Relaxed point defects in GeSb4S7 (P-3m1)

Each is one defect in a periodic cell, named by the atoms that it adds and removes. Nearby atoms may have rearranged, and its site needn't be the most stable one. Unless it was free, the lattice is the bulk crystal's, which may come from another functional.

Sb in place of one Ge atom (Ge15S112Sb65, charge +1), relaxed in r2SCAN+rVV10:
192
Lattice="15.5067 0 0 7.7534 13.4292 0 0 0 21.718" pbc="T T T"
Ge 7.749 0.001 -0.001
Sb 15.506 0.005 -0.001
Ge 1.965 3.403 0.005
Ge 11.63 6.718 -0.001
Ge 15.51 6.72 0.002
Ge 9.719 10.027 0.002
Ge 13.572 10.069 0.002
Ge 17.441 10.069 0.002
Ge 19.33 13.425 -0.002
S 1.957 1.131 1.538
S 5.816 1.118 1.525
S 9.682 1.116 1.524
S 13.54 1.125 1.547
S 3.875 4.474 1.524
S 7.749 4.472 1.521
S 11.623 4.476 1.523
S 15.502 4.479 1.523
S 5.81 7.824 1.524
S 9.688 7.826 1.524
S 13.561 7.828 1.527
S 17.443 7.826 1.528
S 7.749 11.158 1.545
S 11.63 11.183 1.522
S 15.502 11.189 1.524
S 19.372 11.182 1.522
Sb 3.895 2.248 3.388
Sb 7.757 2.237 3.351
Sb 11.618 2.252 3.386
Sb 15.512 2.256 3.393
Sb 5.817 5.602 3.355
Sb 9.7 5.597 3.354
Sb 13.578 5.6 3.357
Sb 17.443 5.598 3.359
Sb 7.753 8.939 3.385
Sb 11.641 8.959 3.355
Sb 15.51 8.957 3.353
Sb 19.385 8.959 3.356
Sb 9.705 12.3 3.393
Sb 13.573 12.308 3.356
Sb 17.449 12.305 3.355
Sb 21.312 12.303 3.391
S 11.618 -0.001 4.792
S 13.557 3.35 4.794
S 1.943 3.351 4.797
S 5.812 3.353 4.788
S 9.684 3.351 4.789
S 3.872 6.708 4.773
S 7.748 6.704 4.787
S 11.625 6.707 4.773
S 15.502 6.713 4.778
S 5.812 10.056 4.796
S 9.684 10.058 4.792
S 13.567 10.064 4.778
S 17.438 10.061 4.778
S 11.632 13.425 4.793
S 15.503 13.423 4.772
S 23.253 13.422 4.793
S 1.944 1.123 7.615
S 5.819 1.124 7.615
S 9.697 1.124 7.614
S 13.572 1.123 7.615
S 3.882 4.48 7.613
S 7.757 4.48 7.613
S 11.634 4.48 7.612
S 15.511 4.481 7.613
S 5.821 7.837 7.615
S 9.694 7.837 7.615
S 13.572 7.838 7.613
S 17.45 7.838 7.613
S 7.757 11.194 7.616
S 11.634 11.195 7.613
S 15.511 11.198 7.612
S 19.388 11.196 7.612
Sb 7.755 2.237 9.046
Sb 15.508 2.237 9.046
Sb 5.816 5.595 9.046
Sb 9.694 5.594 9.045
Sb 13.569 5.594 9.044
Sb 17.448 5.595 9.044
Sb 11.631 8.951 9.045
Sb 15.508 8.954 9.046
Sb 19.386 8.952 9.045
Sb 9.692 12.309 9.047
Sb 13.569 12.31 9.045
Sb 17.447 12.31 9.045
Sb 21.323 12.309 9.047
Sb 3.877 2.238 9.052
Sb 11.632 2.239 9.052
Sb 7.754 8.952 9.053
S 0 0.001 10.858
S 3.878 0 10.858
S 7.753 0 10.857
S 11.629 0.001 10.856
S 1.939 3.359 10.856
S 5.816 3.358 10.859
S 9.691 3.358 10.859
S 13.568 3.359 10.857
S 3.877 6.715 10.857
S 7.753 6.713 10.86
S 11.63 6.715 10.857
S 15.506 6.717 10.854
S 5.814 10.072 10.858
S 9.692 10.071 10.858
S 13.569 10.072 10.856
S 17.444 10.073 10.855
Sb 1.937 1.122 12.668
Sb 5.814 1.12 12.67
Sb 9.69 1.12 12.671
Sb 13.567 1.121 12.668
Sb 3.874 4.478 12.67
Sb 7.752 4.476 12.668
Sb 11.629 4.479 12.67
Sb 15.505 4.479 12.662
Sb 5.813 7.836 12.671
Sb 9.691 7.835 12.671
Sb 13.566 7.836 12.669
Sb 17.444 7.836 12.668
Sb 7.752 11.193 12.67
Sb 11.628 11.191 12.664
Sb 15.506 11.193 12.669
Sb 19.382 11.193 12.664
S 3.872 2.234 14.102
S 7.749 2.233 14.103
S 11.626 2.235 14.102
S 15.502 2.236 14.099
S 5.81 5.592 14.102
S 9.688 5.592 14.103
S 13.565 5.593 14.099
S 17.439 5.594 14.099
S 7.749 8.949 14.102
S 11.627 8.95 14.102
S 15.502 8.949 14.102
S 19.378 8.95 14.102
S 9.687 12.308 14.1
S 13.563 12.306 14.1
S 17.441 12.306 14.102
S 21.316 12.307 14.1
S 0.004 0.007 16.921
S 3.887 0.003 16.92
S 7.756 0.006 16.942
S 11.627 0.004 16.922
S 5.823 3.369 16.937
S 9.695 3.366 16.938
S 13.575 3.372 16.923
S 17.449 3.373 16.92
S 3.882 6.722 16.942
S 7.759 6.716 16.936
S 11.635 6.723 16.942
S 15.511 6.722 16.928
S 9.702 10.078 16.92
S 13.576 10.077 16.928
S 17.445 10.075 16.927
S 21.319 10.079 16.922
Sb 1.949 1.125 18.32
Sb 13.552 1.126 18.325
Sb 15.504 4.492 18.329
Sb 7.747 11.175 18.321
Sb 11.638 11.18 18.329
Sb 19.362 11.183 18.329
Sb 5.811 1.125 18.359
Sb 9.687 1.122 18.359
Sb 3.877 4.472 18.359
Sb 7.75 4.474 18.362
Sb 11.622 4.471 18.36
Sb 5.818 7.829 18.359
Sb 9.682 7.829 18.357
Sb 13.56 7.83 18.361
Sb 17.444 7.827 18.363
Sb 15.502 11.191 18.362
S 3.887 2.246 20.193
S 7.756 2.241 20.19
S 11.629 2.246 20.193
S 15.509 2.268 20.174
S 5.818 5.602 20.188
S 9.699 5.602 20.189
S 13.573 5.603 20.192
S 17.451 5.605 20.191
S 7.757 8.951 20.193
S 11.638 8.956 20.19
S 15.511 8.957 20.194
S 19.386 8.954 20.191
S 9.725 12.306 20.173
S 13.575 12.313 20.191
S 17.446 12.312 20.192
S 21.297 12.299 20.171
Ge 3.925 0.002 21.712
Ge 5.819 3.359 21.714
Ge 9.689 3.361 21.715
Ge 13.544 3.407 21.714
Ge 3.877 6.712 21.715
Ge 7.754 6.71 21.712
Ge 5.789 10.022 21.714
